Relaxed structures: In0.125Ga0.875As0.1875P0.625Sb0.1875/GaAs on GaAs(001)

Each layer is strained to the substrate's lattice, and an alloy is one quasirandom cell.

Bulk In0.125Ga0.875As0.1875P0.625Sb0.1875, strained in its (001) plane (3 As, 14 Ga, 2 In, 10 P and 3 Sb atoms), relaxed in r2SCAN+rVV10:
32
Lattice="7.9917 0 0 0 7.9917 0 0 0 11.3067" pbc="T T T"
Ga 7.888 0.046 0.557
In 4.105 0.052 0.61
Ga 4.049 3.931 0.705
Ga 7.93 3.949 0.65
P 6.014 3.87 2.015
P 6.117 0.14 2.086
As 1.965 3.951 2.104
Sb 1.891 0.01 2.187
In 6.121 5.975 3.374
Ga 6.035 2.041 3.522
Ga 1.828 5.869 3.612
Ga 1.987 2.089 3.717
P 4.067 2.045 4.958
P 7.941 2.038 4.972
Sb 3.966 5.977 5.022
P 7.985 5.95 5.06
Ga 7.881 0.026 6.288
Ga 4.139 0.162 6.393
Ga 7.928 3.964 6.37
Ga 4.061 3.866 6.488
Sb 1.986 0.036 7.818
P 6.035 0.033 7.795
As 1.956 3.951 7.79
P 6.037 3.965 7.781
Ga 6.049 5.96 9.092
Ga 6.034 2.034 9.15
Ga 1.96 2.1 9.334
Ga 1.93 5.886 9.272
P 4.033 2.123 10.493
As 4.043 5.867 10.518
P 7.946 2.029 10.571
P 7.927 5.964 10.6

A superlattice of the two layers (28 As, 44 Ga, 4 In, 15 P and 5 Sb atoms), relaxed in r2SCAN:
96
Lattice="7.9917 0 0 0 7.9917 0 0 0 33.9152" pbc="T T T"
Ga 7.894 0.068 0.62
In 4.098 0.013 0.662
Ga 7.968 3.935 0.693
Ga 4.004 3.962 0.73
P 6.006 3.867 2.007
P 6.113 0.146 2.124
Sb 1.892 0.018 2.245
As 1.966 3.956 2.17
In 6.121 5.964 3.39
Ga 6.024 2.053 3.543
Ga 1.819 5.877 3.662
Ga 1.995 2.093 3.767
P 7.935 2.046 4.993
P 4.072 2.053 4.994
Sb 3.97 5.981 5.045
P 7.973 5.951 5.091
Ga 7.88 0.032 6.308
Ga 4.149 0.165 6.414
Ga 7.926 3.966 6.397
Ga 4.063 3.874 6.514
Sb 1.99 0.037 7.832
P 6.038 0.035 7.812
As 1.957 3.955 7.808
P 6.036 3.968 7.801
Ga 6.051 5.962 9.104
Ga 6.032 2.035 9.16
Ga 1.962 2.102 9.347
Ga 1.932 5.887 9.287
P 4.039 2.122 10.501
As 4.05 5.868 10.526
P 7.942 2.033 10.573
P 7.924 5.964 10.603
Ga 7.887 0.047 11.854
In 4.112 0.052 11.922
Ga 4.065 3.931 12.014
Ga 7.919 3.95 11.957
P 6.128 0.136 13.391
As 1.966 3.946 13.372
P 6.019 3.874 13.351
Sb 1.888 0.007 13.471
In 6.132 5.991 14.708
Ga 6.045 2.019 14.84
Ga 1.838 5.853 14.87
Ga 1.983 2.095 14.979
P 4.036 2.023 16.224
P 7.976 2.035 16.273
Sb 3.942 5.979 16.31
P 0.044 5.953 16.353
Ga 0.017 0.021 17.591
Ga 3.992 0.163 17.683
Ga 4.025 3.843 17.726
Ga 7.981 3.971 17.658
As 6.021 0.029 19.043
As 1.981 0.05 19.063
As 1.989 3.947 19.076
As 6.019 3.962 19.106
Ga 2.005 5.995 20.429
Ga 5.991 6.004 20.447
Ga 1.966 1.997 20.523
Ga 6.029 1.982 20.51
As 4 1.992 21.879
As 7.99 1.993 21.942
As 0.005 5.996 21.856
As 3.994 5.998 21.857
Ga 3.997 3.998 23.276
Ga 7.99 4.013 23.301
Ga 0.001 7.972 23.303
Ga 3.995 7.987 23.279
As 2.003 4 24.697
As 5.986 4.002 24.701
As 2.005 7.985 24.691
As 5.985 7.984 24.695
Ga 2 1.991 26.096
Ga 5.988 1.993 26.103
Ga 2.003 5.999 26.101
Ga 5.984 5.997 26.107
As 0.002 1.982 27.503
As 3.989 1.991 27.521
As -0.001 6.008 27.496
As 3.99 5.999 27.514
Ga 0.006 4 28.873
Ga 3.982 4.003 28.912
Ga 3.992 7.983 28.938
Ga 7.986 7.985 28.936
As 1.973 4.014 30.311
As 6.008 4.005 30.267
As 1.994 7.973 30.354
As 5.987 7.981 30.356
Ga 1.984 2.014 31.703
Ga 5.988 2.041 31.695
Ga 6.006 5.947 31.735
Ga 1.967 5.975 31.783
As 7.98 2.021 33.099
As 3.985 2.1 33.078
As 4.009 5.876 33.13
As 7.957 5.979 33.22
